Relaxed structures from a DFT study of an adlayer of Cp on Al/Co-terminated CoAl(110)

They can include metastable forms and reference structures, such as a clean host or a free molecule. Learned potentials proposed many of the starting structures, and made any amorphous part.

A slab (Al56C15Co56H15), relaxed in rev-vdW-DF2 with the first 56 atoms held:
142
Lattice="13.9062 0 0 -4.6354 11.472 0 0 0 25" pbc="T T F"
Al 0 0 6
Al 6.953 0 6
Co 4.635 0.819 6
Co 11.589 0.819 6
Al 2.318 1.639 6
Al 9.271 1.639 6
Co 0 2.458 6
Co 6.953 2.458 6
Al 4.635 3.278 6
Al 11.589 3.278 6
Co 2.318 4.097 6
Co 9.271 4.097 6
Al 0 4.917 6
Al 6.953 4.917 6
Co -2.318 5.736 6
Co 4.635 5.736 6
Al 2.318 6.555 6
Al 9.271 6.555 6
Co 0 7.375 6
Co 6.953 7.375 6
Al -2.318 8.194 6
Al 4.635 8.194 6
Co 2.318 9.014 6
Co 9.271 9.014 6
Al 0 9.833 6
Al 6.953 9.833 6
Co -2.318 10.653 6
Co 4.635 10.653 6
Al 3.477 0 8.007
Al 10.43 0 8.007
Co 1.159 0.819 8.007
Co 8.112 0.819 8.007
Al 5.794 1.639 8.007
Al 12.747 1.639 8.007
Co 3.477 2.458 8.007
Co 10.43 2.458 8.007
Al 1.159 3.278 8.007
Al 8.112 3.278 8.007
Co -1.159 4.097 8.007
Co 5.794 4.097 8.007
Al 3.477 4.917 8.007
Al 10.43 4.917 8.007
Co 1.159 5.736 8.007
Co 8.112 5.736 8.007
Al -1.159 6.555 8.007
Al 5.794 6.555 8.007
Co 3.477 7.375 8.007
Co 10.43 7.375 8.007
Al 1.159 8.194 8.007
Al 8.112 8.194 8.007
Co -1.159 9.014 8.007
Co 5.794 9.014 8.007
Al -3.477 9.833 8.007
Al 3.477 9.833 8.007
Co 1.159 10.653 8.007
Co 8.112 10.653 8.007
Al 13.904 0 9.998
Co 4.65 0.815 9.989
Co 11.581 0.837 9.99
Al 2.324 1.653 9.977
Co 6.961 2.444 9.996
Co -0.018 2.472 10.004
Al 4.628 3.288 10.003
Al 11.592 3.279 10.044
Co 2.313 4.104 9.98
Co 9.281 4.082 9.986
Al -0.001 4.911 10.033
Al 6.948 4.914 9.994
Co -2.315 5.737 10.006
Co 4.635 5.734 9.982
Al 2.317 6.55 9.988
Al 9.27 6.559 10.027
Co -0.009 7.389 9.987
Co 6.956 7.364 9.979
Al 4.641 8.183 10.009
Co 2.314 9.035 10.024
Co 9.291 8.999 10.031
Al 6.95 9.826 9.974
Co -2.308 10.635 10.019
Co 4.616 10.66 10.027
Al 6.956 0.001 10.066
Al 9.269 1.641 10.057
Al -2.318 8.201 10.062
Al 0.004 9.841 10.051
Co 1.186 0.895 11.872
Co 3.453 2.463 11.924
Co 5.793 4.111 11.92
Co 8.069 5.706 11.926
Co 1.191 5.761 11.927
Co 3.466 7.306 11.904
Co 5.86 8.998 11.91
Co 8.038 10.632 11.884
Al 3.471 0.031 12.033
Al 10.421 0.008 12.043
Al 10.379 4.965 12.005
Al -1.122 6.549 12.023
Al 1.167 8.191 12.039
Co 8.092 0.82 12.086
Al 12.785 1.573 12.092
Al 5.754 1.692 12.054
Co 10.458 2.491 12.055
Al 1.157 3.313 12.083
Al 8.092 3.286 12.062
Co -1.202 4.105 12.084
Al 3.484 4.891 12.145
Al 5.784 6.552 12.121
Co 10.462 7.376 12.089
Al 8.118 8.159 12.073
Co -1.163 9.024 12.071
Al 3.543 9.733 12.109
Al -3.545 9.941 12.102
Co 1.17 10.692 12.086
C 11.387 3.815 13.856
C 8.37 0.033 14.033
C 6.004 0.111 13.97
C 7.249 0.943 13.979
C -2.506 7.296 13.954
C 10.226 8.138 14.037
C -1.306 8.19 13.955
C -1.782 9.553 14.015
C 1.768 10.194 14.035
C 10.836 2.463 14.073
C -1.077 3.78 14.125
C -3.26 9.555 14.139
C 3.241 10.115 14.15
H 10.776 4.653 14.226
H 9.318 0.31 14.499
H 5.102 0.48 14.468
C 11.964 1.657 14.543
H 7.258 1.913 14.485
H 9.857 2.353 14.548
H -2.457 6.35 14.499
H 9.315 7.794 14.533
H -0.392 7.867 14.463
H 1.141 9.441 14.518
H -1.195 10.346 14.487
C -0.791 2.418 14.569
H -0.536 4.627 14.552
H 11.901 0.602 14.816
H 3.715 9.409 14.834
H -3.755 10.232 14.84
H 0.199 2.059 14.857

A slab (Al56C15Co56H15), relaxed in rev-vdW-DF2 with the first 56 atoms held:
142
Lattice="13.9062 0 0 -4.6354 11.472 0 0 0 25" pbc="T T F"
Al 0 0 6
Al 6.953 0 6
Co 4.635 0.819 6
Co 11.589 0.819 6
Al 2.318 1.639 6
Al 9.271 1.639 6
Co 0 2.458 6
Co 6.953 2.458 6
Al 4.635 3.278 6
Al 11.589 3.278 6
Co 2.318 4.097 6
Co 9.271 4.097 6
Al 0 4.917 6
Al 6.953 4.917 6
Co -2.318 5.736 6
Co 4.635 5.736 6
Al 2.318 6.555 6
Al 9.271 6.555 6
Co 0 7.375 6
Co 6.953 7.375 6
Al -2.318 8.194 6
Al 4.635 8.194 6
Co 2.318 9.014 6
Co 9.271 9.014 6
Al 0 9.833 6
Al 6.953 9.833 6
Co -2.318 10.653 6
Co 4.635 10.653 6
Al 3.477 0 8.007
Al 10.43 0 8.007
Co 1.159 0.819 8.007
Co 8.112 0.819 8.007
Al 5.794 1.639 8.007
Al 12.747 1.639 8.007
Co 3.477 2.458 8.007
Co 10.43 2.458 8.007
Al 1.159 3.278 8.007
Al 8.112 3.278 8.007
Co -1.159 4.097 8.007
Co 5.794 4.097 8.007
Al 3.477 4.917 8.007
Al 10.43 4.917 8.007
Co 1.159 5.736 8.007
Co 8.112 5.736 8.007
Al -1.159 6.555 8.007
Al 5.794 6.555 8.007
Co 3.477 7.375 8.007
Co 10.43 7.375 8.007
Al 1.159 8.194 8.007
Al 8.112 8.194 8.007
Co -1.159 9.014 8.007
Co 5.794 9.014 8.007
Al -3.477 9.833 8.007
Al 3.477 9.833 8.007
Co 1.159 10.653 8.007
Co 8.112 10.653 8.007
Al -0.004 0.013 10.006
Co 4.646 0.808 9.995
Co 11.587 0.828 9.974
Al 2.321 1.645 9.987
Al 9.266 1.637 10.041
Co 0.002 2.46 9.981
Al 4.636 3.283 10.037
Al 11.596 3.281 9.988
Co 2.32 4.089 9.979
Co 9.252 4.106 10.038
Al 0.007 4.905 9.999
Co 4.647 5.716 9.991
Co -2.321 5.752 9.989
Al 2.312 6.541 9.982
Al 9.279 6.559 10.043
Co -0.016 7.378 9.986
Co 6.968 7.362 9.977
Al 4.638 8.192 9.982
Co 2.303 9.026 10.011
Co 9.295 9.012 10.021
Al -0.008 9.826 10.044
Al 6.955 9.842 9.975
Co -2.313 10.633 10.025
Co 4.617 10.666 10.013
Co 6.96 2.467 10.057
Al 6.958 4.912 10.072
Al -2.318 8.197 10.062
Al 2.311 11.465 10.05
Co 1.173 0.886 11.9
Co 3.434 2.433 11.934
Co 10.508 2.467 11.915
Co -1.159 4.087 11.92
Co 1.166 5.731 11.919
Co 3.473 7.309 11.873
Co 5.851 9.012 11.879
Co 8.054 10.674 11.908
Al 3.471 0.007 12.048
Al 5.758 1.659 12.045
Al 10.459 4.913 12.042
Al 5.779 6.591 12.011
Al 1.165 8.156 12.022
Al 8.115 8.219 12.022
Al 10.428 0.016 12.057
Co 8.071 0.754 12.065
Al 12.774 1.642 12.124
Al 1.143 3.302 12.148
Co 5.795 4.134 12.11
Al 3.45 4.887 12.075
Co 8.122 5.779 12.064
Al -1.126 6.506 12.051
Co 10.457 7.384 12.078
Co -1.169 8.982 12.079
Al 3.542 9.728 12.055
Al -3.538 9.938 12.116
Co 1.156 10.622 12.061
Al 8.189 3.202 12.178
C 7.165 0.764 13.937
C 5.986 5.22 13.939
C 7.219 6.071 13.923
C 8.357 5.189 14.03
C -2.574 7.243 13.961
C -1.343 8.094 13.959
C 10.193 8.13 14.031
C -1.768 9.474 14.035
C 1.783 9.994 13.996
C 1.322 11.361 13.961
C 3.697 11.384 13.999
C 6.407 3.848 14.082
C 3.261 9.973 14.113
C 7.888 3.797 14.177
C -3.242 9.527 14.154
H 5.071 5.581 14.416
H 7.196 7.067 14.378
H 5.056 0.219 14.487
H 9.253 0.242 14.486
H 7.157 1.693 14.496
H 9.284 5.506 14.512
H 11.347 6.27 14.462
H -0.439 7.735 14.46
H 9.257 7.829 14.508
H 1.193 9.196 14.454
H -1.153 10.237 14.518
H 5.767 3.137 14.608
H 3.765 9.276 14.785
H -3.725 10.224 14.841
H 8.38 3.158 14.919

A slab (Al56C15Co56H15), relaxed in rev-vdW-DF2 with the first 56 atoms held:
142
Lattice="13.9062 0 0 -4.6354 11.472 0 0 0 25" pbc="T T F"
Al 0 0 6
Al 6.953 0 6
Co 4.635 0.819 6
Co 11.589 0.819 6
Al 2.318 1.639 6
Al 9.271 1.639 6
Co 0 2.458 6
Co 6.953 2.458 6
Al 4.635 3.278 6
Al 11.589 3.278 6
Co 2.318 4.097 6
Co 9.271 4.097 6
Al 0 4.917 6
Al 6.953 4.917 6
Co -2.318 5.736 6
Co 4.635 5.736 6
Al 2.318 6.555 6
Al 9.271 6.555 6
Co 0 7.375 6
Co 6.953 7.375 6
Al -2.318 8.194 6
Al 4.635 8.194 6
Co 2.318 9.014 6
Co 9.271 9.014 6
Al 0 9.833 6
Al 6.953 9.833 6
Co -2.318 10.653 6
Co 4.635 10.653 6
Al 3.477 0 8.007
Al 10.43 0 8.007
Co 1.159 0.819 8.007
Co 8.112 0.819 8.007
Al 5.794 1.639 8.007
Al 12.747 1.639 8.007
Co 3.477 2.458 8.007
Co 10.43 2.458 8.007
Al 1.159 3.278 8.007
Al 8.112 3.278 8.007
Co -1.159 4.097 8.007
Co 5.794 4.097 8.007
Al 3.477 4.917 8.007
Al 10.43 4.917 8.007
Co 1.159 5.736 8.007
Co 8.112 5.736 8.007
Al -1.159 6.555 8.007
Al 5.794 6.555 8.007
Co 3.477 7.375 8.007
Co 10.43 7.375 8.007
Al 1.159 8.194 8.007
Al 8.112 8.194 8.007
Co -1.159 9.014 8.007
Co 5.794 9.014 8.007
Al -3.477 9.833 8.007
Al 3.477 9.833 8.007
Co 1.159 10.653 8.007
Co 8.112 10.653 8.007
Al 0.01 0.005 9.974
Co 4.631 0.838 10.04
Co 11.583 0.83 9.99
Al 2.314 1.64 10.028
Al 9.277 1.638 10.031
Co 6.936 2.449 10.046
Co 0.004 2.459 9.973
Al 11.595 3.273 10.019
Co 2.32 4.09 9.994
Co 9.269 4.095 10.003
Al 0 4.922 9.989
Co -2.323 5.745 9.996
Co 4.637 5.721 9.989
Al 2.31 6.567 10.001
Co -0.004 7.384 9.981
Co 6.98 7.358 10.024
Al -2.313 8.192 10.036
Al 4.625 8.191 9.973
Co 2.31 9.017 9.974
Co 9.287 8.99 10.03
Al -0.003 9.832 9.986
Al 6.96 9.832 9.997
Co -2.315 10.654 9.977
Co 4.632 10.669 9.997
Al 2.324 11.471 10.04
Al 4.628 3.274 10.073
Al 6.943 4.918 10.052
Al 9.274 6.557 10.069
Co 1.112 0.798 11.929
Co -1.13 4.127 11.916
Co 1.139 5.732 11.911
Co 3.487 7.402 11.915
Co -1.107 9.035 11.935
Co 5.726 9.001 11.87
Co 1.118 10.579 11.909
Co 8.167 10.715 11.872
Co 10.423 2.458 12.032
Al 8.069 3.306 11.998
Al 10.464 4.895 12.027
Al 3.429 4.976 12.038
Al 5.782 6.57 12.031
Co 8.197 0.834 12.052
Al 12.749 1.675 12.072
Co 3.424 2.46 12.071
Al 1.137 3.28 12.068
Co 5.723 4.112 12.101
Co 8.141 5.735 12.092
Al -1.136 6.572 12.078
Co 10.449 7.361 12.087
Al 1.181 8.159 12.146
Al 8.048 8.298 12.121
Al -3.443 9.833 12.077
Al 3.452 9.836 12.068
Al 5.869 11.405 12.076
Al -1.189 11.467 12.079
Al 5.825 1.536 12.154
C 8.823 1.896 13.848
C 4.653 4.26 13.938
C 3.982 1.991 14.043
C 3.474 3.337 13.956
C 5.846 3.449 14.046
C 9.048 5.61 13.967
C 7.902 6.49 14.037
C 10.274 6.472 13.97
C 9.841 7.848 14.046
C 8.524 0.479 14.076
C 10.28 2.098 14.056
C 5.459 2.017 14.158
C 8.364 7.895 14.15
H 8.142 2.646 14.268
H 2.539 3.644 14.431
H 4.585 5.238 14.425
H 7.575 0.136 14.488
C 10.791 0.805 14.503
H 3.4 1.194 14.512
H 10.652 3.003 14.544
H 9.061 4.65 14.492
H 11.188 6.132 14.465
H 6.97 6.182 14.518
H -3.448 8.612 14.525
C 5.146 11.335 14.506
H 6.708 3.841 14.593
H 11.831 0.614 14.771
H 5.254 10.287 14.786
H 5.941 1.386 14.913
H 7.882 8.578 14.855

A slab (Al56C15Co56H15), relaxed in rev-vdW-DF2 with the first 56 atoms held:
142
Lattice="13.9062 0 0 -4.6354 11.472 0 0 0 25" pbc="T T F"
Al 0 0 6
Al 6.953 0 6
Co 4.635 0.819 6
Co 11.589 0.819 6
Al 2.318 1.639 6
Al 9.271 1.639 6
Co 0 2.458 6
Co 6.953 2.458 6
Al 4.635 3.278 6
Al 11.589 3.278 6
Co 2.318 4.097 6
Co 9.271 4.097 6
Al 0 4.917 6
Al 6.953 4.917 6
Co -2.318 5.736 6
Co 4.635 5.736 6
Al 2.318 6.555 6
Al 9.271 6.555 6
Co 0 7.375 6
Co 6.953 7.375 6
Al -2.318 8.194 6
Al 4.635 8.194 6
Co 2.318 9.014 6
Co 9.271 9.014 6
Al 0 9.833 6
Al 6.953 9.833 6
Co -2.318 10.653 6
Co 4.635 10.653 6
Al 3.477 0 8.007
Al 10.43 0 8.007
Co 1.159 0.819 8.007
Co 8.112 0.819 8.007
Al 5.794 1.639 8.007
Al 12.747 1.639 8.007
Co 3.477 2.458 8.007
Co 10.43 2.458 8.007
Al 1.159 3.278 8.007
Al 8.112 3.278 8.007
Co -1.159 4.097 8.007
Co 5.794 4.097 8.007
Al 3.477 4.917 8.007
Al 10.43 4.917 8.007
Co 1.159 5.736 8.007
Co 8.112 5.736 8.007
Al -1.159 6.555 8.007
Al 5.794 6.555 8.007
Co 3.477 7.375 8.007
Co 10.43 7.375 8.007
Al 1.159 8.194 8.007
Al 8.112 8.194 8.007
Co -1.159 9.014 8.007
Co 5.794 9.014 8.007
Al -3.477 9.833 8.007
Al 3.477 9.833 8.007
Co 1.159 10.653 8.007
Co 8.112 10.653 8.007
Al 0 0 10.002
Al 6.949 0 9.991
Co 4.641 0.813 9.975
Co 11.576 0.84 10.03
Al 2.323 1.641 9.971
Al 9.263 1.637 10.023
Co -0.024 2.474 10.028
Co 6.955 2.451 9.978
Al 4.64 3.267 10.01
Co 2.317 4.121 10.032
Co 9.275 4.088 9.993
Al 6.955 4.918 9.987
Co 4.624 5.744 10.036
Co 11.588 5.732 10.003
Al 9.27 6.562 10.026
Co 0.007 7.375 10.004
Co 6.956 7.378 9.974
Al -2.318 8.195 10.041
Al 4.643 8.199 10.023
Co 2.33 9.006 9.992
Co 9.283 9.002 9.998
Al -0.004 9.834 10.027
Al 6.949 9.83 9.978
Co -2.31 10.633 9.998
Co 4.632 10.65 9.973
Al 11.584 3.27 10.066
Al 0.007 4.91 10.059
Al 2.331 6.557 10.066
Co 1.242 0.834 11.88
Co 8.065 0.794 11.925
Co 3.456 2.387 11.906
Co 5.852 4.083 11.908
Co 8.087 5.711 11.922
Co 5.84 9.042 11.927
Co 8.077 10.586 11.882
Co 1.196 10.669 11.92
Al 10.392 4.928 12.024
Al -1.121 6.504 11.982
Al 1.167 8.237 12.022
Al 12.823 1.531 12.121
Al 5.777 1.64 12.122
Co 10.383 2.442 12.065
Al 1.161 3.281 12.056
Al 8.1 3.259 12.071
Co -1.218 4.07 12.104
Al 3.548 4.814 12.13
Co 1.21 5.791 12.105
Al 5.822 6.564 12.062
Co 3.523 7.41 12.06
Co 10.459 7.375 12.055
Al 8.12 8.162 12.087
Co -1.17 8.979 12.065
Al 3.5 9.845 12.074
Al -3.523 9.897 12.088
Al -1.124 11.442 12.082
Al 5.77 11.464 12.065
C -1.957 7.749 13.821
C 1.475 6.779 13.945
C 2.715 7.624 13.946
C 10.921 1.91 14.025
C -1.053 3.27 14.034
C 10.485 3.285 13.954
C 11.707 4.154 13.956
C 1.906 5.396 14.04
C 3.851 6.737 14.028
C 12.394 1.864 14.145
C 10.494 7.707 14.08
C -1.478 9.118 14.09
C 3.381 5.344 14.159
H -1.35 6.909 14.198
H 9.567 3.625 14.443
H 2.712 8.605 14.431
H 10.298 1.142 14.492
H 11.692 5.097 14.51
H 10.026 6.835 14.543
H 0.598 7.122 14.502
H 4.789 7.057 14.489
H -0.502 9.307 14.544
H -0.141 3.567 14.552
H 1.308 4.653 14.567
C 10.143 9.046 14.553
C -2.65 9.86 14.557
H 9.136 9.35 14.841
H -2.635 10.91 14.85
H 12.874 1.184 14.852
H 3.86 4.651 14.853

A slab (Al56C20Co56H20), relaxed in rev-vdW-DF2 with the first 56 atoms held:
152
Lattice="13.9062 0 0 -4.6354 11.472 0 0 0 25" pbc="T T F"
Al 0 0 6
Al 6.953 0 6
Co 4.635 0.819 6
Co 11.589 0.819 6
Al 2.318 1.639 6
Al 9.271 1.639 6
Co 0 2.458 6
Co 6.953 2.458 6
Al 4.635 3.278 6
Al 11.589 3.278 6
Co 2.318 4.097 6
Co 9.271 4.097 6
Al 0 4.917 6
Al 6.953 4.917 6
Co -2.318 5.736 6
Co 4.635 5.736 6
Al 2.318 6.555 6
Al 9.271 6.555 6
Co 0 7.375 6
Co 6.953 7.375 6
Al -2.318 8.194 6
Al 4.635 8.194 6
Co 2.318 9.014 6
Co 9.271 9.014 6
Al 0 9.833 6
Al 6.953 9.833 6
Co -2.318 10.653 6
Co 4.635 10.653 6
Al 3.477 0 8.007
Al 10.43 0 8.007
Co 1.159 0.819 8.007
Co 8.112 0.819 8.007
Al 5.794 1.639 8.007
Al 12.747 1.639 8.007
Co 3.477 2.458 8.007
Co 10.43 2.458 8.007
Al 1.159 3.278 8.007
Al 8.112 3.278 8.007
Co -1.159 4.097 8.007
Co 5.794 4.097 8.007
Al 3.477 4.917 8.007
Al 10.43 4.917 8.007
Co 1.159 5.736 8.007
Co 8.112 5.736 8.007
Al -1.159 6.555 8.007
Al 5.794 6.555 8.007
Co 3.477 7.375 8.007
Co 10.43 7.375 8.007
Al 1.159 8.194 8.007
Al 8.112 8.194 8.007
Co -1.159 9.014 8.007
Co 5.794 9.014 8.007
Al -3.477 9.833 8.007
Al 3.477 9.833 8.007
Co 1.159 10.653 8.007
Co 8.112 10.653 8.007
Al -0.001 0.003 10
Co 4.646 0.812 9.985
Co 11.583 0.841 9.99
Al 2.323 1.649 9.975
Al 9.274 1.632 10.046
Co -0.015 2.472 10.002
Co 6.949 2.455 10.002
Al 4.634 3.287 10.033
Al 11.594 3.279 10.039
Co 2.318 4.097 9.975
Co 9.271 4.097 9.993
Al 0.002 4.907 10.033
Al 6.947 4.915 10.039
Co -2.313 5.739 10.002
Co 4.651 5.722 10.003
Al 2.313 6.545 9.975
Al 9.268 6.562 10.045
Co -0.01 7.382 9.985
Co 6.959 7.354 9.989
Al 4.636 8.191 10
Co 2.308 9.033 10.018
Co 9.295 9.001 10.023
Al 0 9.833 10.043
Al 6.953 9.833 9.961
Co -2.308 10.633 10.018
Co 4.612 10.666 10.023
Al -2.317 8.2 10.057
Al 2.317 11.466 10.057
Co 1.193 0.896 11.876
Co 3.438 2.437 11.926
Co 1.198 5.757 11.926
Co 3.443 7.298 11.876
Co 5.873 9.031 11.882
Co 8.033 10.635 11.882
Al 3.471 0.013 12.036
Al 10.418 0.019 12.044
Al 5.75 1.651 12.023
Al 8.137 3.227 11.981
Al 10.402 4.967 11.981
Al -1.114 6.542 12.023
Al 1.165 8.181 12.036
Al 8.124 8.176 12.043
Co 8.07 0.802 12.087
Al 12.793 1.572 12.094
Co 10.461 2.492 12.055
Al 1.155 3.312 12.09
Co -1.198 4.1 12.082
Co 5.835 4.094 12.083
Al 3.481 4.882 12.09
Co 8.079 5.704 12.052
Al 5.749 6.623 12.093
Co 10.47 7.39 12.086
Co -1.162 9.009 12.071
Al 3.549 9.719 12.101
Al -3.549 9.947 12.102
Co 1.161 10.656 12.071
C 11.34 3.809 13.846
C 7.186 4.378 13.848
C 5.949 0.023 13.956
C 8.319 0.004 14.023
C 7.171 0.886 13.958
C -2.538 7.302 13.958
C -1.316 8.166 13.956
C 10.22 8.183 14.023
C -1.752 9.543 14.016
C 1.749 10.118 14.015
C 10.802 2.455 14.077
C -1.123 3.791 14.124
C 5.745 4.408 14.126
C 7.735 5.73 14.074
C -3.228 9.587 14.136
C 3.225 10.073 14.135
H 7.791 3.535 14.215
H 10.731 4.649 14.213
H 9.25 0.306 14.507
H 5.041 0.371 14.459
H 7.151 1.827 14.515
H 8.715 5.844 14.55
H -2.517 6.36 14.513
H -0.408 7.818 14.458
H 9.289 7.88 14.506
H 1.14 9.344 14.49
H -1.144 10.316 14.492
C 11.935 1.665 14.563
H 9.822 2.333 14.551
C -0.828 2.436 14.586
H 5.211 3.555 14.552
H -0.598 4.647 14.552
C 5.459 5.765 14.585
C 6.608 6.529 14.559
H 11.881 0.611 14.841
H 6.669 7.583 14.835
H 3.708 9.385 14.833
H -3.711 10.274 14.835
H 0.164 2.088 14.876
H 4.47 6.121 14.875

A slab (Al56C20Co56H20), relaxed in rev-vdW-DF2 with the first 56 atoms held:
152
Lattice="13.9062 0 0 -4.6354 11.472 0 0 0 25" pbc="T T F"
Al 0 0 6
Al 6.953 0 6
Co 4.635 0.819 6
Co 11.589 0.819 6
Al 2.318 1.639 6
Al 9.271 1.639 6
Co 0 2.458 6
Co 6.953 2.458 6
Al 4.635 3.278 6
Al 11.589 3.278 6
Co 2.318 4.097 6
Co 9.271 4.097 6
Al 0 4.917 6
Al 6.953 4.917 6
Co -2.318 5.736 6
Co 4.635 5.736 6
Al 2.318 6.555 6
Al 9.271 6.555 6
Co 0 7.375 6
Co 6.953 7.375 6
Al -2.318 8.194 6
Al 4.635 8.194 6
Co 2.318 9.014 6
Co 9.271 9.014 6
Al 0 9.833 6
Al 6.953 9.833 6
Co -2.318 10.653 6
Co 4.635 10.653 6
Al 3.477 0 8.007
Al 10.43 0 8.007
Co 1.159 0.819 8.007
Co 8.112 0.819 8.007
Al 5.794 1.639 8.007
Al 12.747 1.639 8.007
Co 3.477 2.458 8.007
Co 10.43 2.458 8.007
Al 1.159 3.278 8.007
Al 8.112 3.278 8.007
Co -1.159 4.097 8.007
Co 5.794 4.097 8.007
Al 3.477 4.917 8.007
Al 10.43 4.917 8.007
Co 1.159 5.736 8.007
Co 8.112 5.736 8.007
Al -1.159 6.555 8.007
Al 5.794 6.555 8.007
Co 3.477 7.375 8.007
Co 10.43 7.375 8.007
Al 1.159 8.194 8.007
Al 8.112 8.194 8.007
Co -1.159 9.014 8.007
Co 5.794 9.014 8.007
Al -3.477 9.833 8.007
Al 3.477 9.833 8.007
Co 1.159 10.653 8.007
Co 8.112 10.653 8.007
Co 4.654 0.801 10.012
Co 11.577 0.841 10.021
Al 2.31 1.639 9.954
Al 9.263 1.628 10.047
Co 6.964 2.433 10.007
Co -0.029 2.475 10.026
Al 4.633 3.28 9.995
Co 2.306 4.129 10.018
Co 9.283 4.084 9.984
Al 6.965 4.926 9.967
Co 11.588 5.728 10.002
Co 4.621 5.754 10.021
Al 9.274 6.561 10.028
Co 0.001 7.377 10.003
Co 6.965 7.378 9.968
Al -2.323 8.19 10.036
Al 4.65 8.194 10.014
Co 2.32 9.018 10.011
Co 9.288 8.999 10
Al -0.008 9.832 10.044
Al 6.955 9.828 9.97
Co -2.317 10.629 9.985
Co 4.624 10.658 9.984
Al 9.27 11.471 9.999
Al 6.949 0 10.056
Al 11.585 3.268 10.06
Al 0.004 4.915 10.057
Al 2.327 6.56 10.063
Co 1.232 0.84 11.879
Co 3.39 2.412 11.86
Co 5.866 4.146 11.855
Co 8.089 5.707 11.92
Co 5.86 9.04 11.913
Co 8.085 10.577 11.876
Al 8.113 3.27 12.031
Al 10.389 4.924 12.021
Al -1.133 6.497 11.982
Al 1.148 8.229 12.015
Al 3.534 9.809 12.021
Al -1.162 11.448 12.03
Al 5.804 11.454 12.039
Co 8.084 0.761 12.093
Al 12.82 1.523 12.114
Al 5.726 1.735 12.064
Co 10.407 2.444 12.068
Al 1.139 3.301 12.052
Co -1.219 4.067 12.104
Al 3.543 4.824 12.093
Co 1.2 5.815 12.113
Al 5.829 6.58 12.056
Co 3.534 7.398 12.06
Co 10.466 7.367 12.071
Al 8.127 8.157 12.092
Co -1.202 8.976 12.054
Al -3.523 9.9 12.092
Co 1.155 10.663 12.075
C -2.04 7.676 13.83
C 5.421 0.144 14.026
C 7.476 1.296 14.024
C 10.944 1.902 14.017
C -1.03 3.26 14.034
C 10.509 3.28 13.953
C 11.731 4.145 13.96
C 1.872 5.384 14.033
C 3.916 6.556 14.02
C 1.562 6.804 13.961
C 2.866 7.536 13.976
C 1.822 10.622 14.002
C 3.128 11.346 13.981
C 6.011 1.488 14.122
C 12.417 1.856 14.142
C 3.341 5.206 14.133
C 10.419 7.665 14.11
C -1.531 9.04 14.074
H -1.427 6.837 14.2
H 9.595 3.631 14.444
H 4.896 6.788 14.447
H -0.206 11.418 14.441
H 10.33 1.128 14.484
H 8.151 2.002 14.513
H -0.115 3.55 14.55
H 11.715 5.086 14.519
H 9.917 6.797 14.544
H 0.705 7.207 14.514
H 2.989 8.477 14.51
H -0.55 9.189 14.537
H 4.001 10.925 14.491
H 1.217 4.699 14.57
C 10.1 9.008 14.586
H 1.694 9.694 14.558
C -2.68 9.803 14.566
H 12.898 1.17 14.843
H 5.571 2.256 14.76
H 3.774 4.465 14.809
H 9.101 9.334 14.878
H -2.649 10.855 14.853
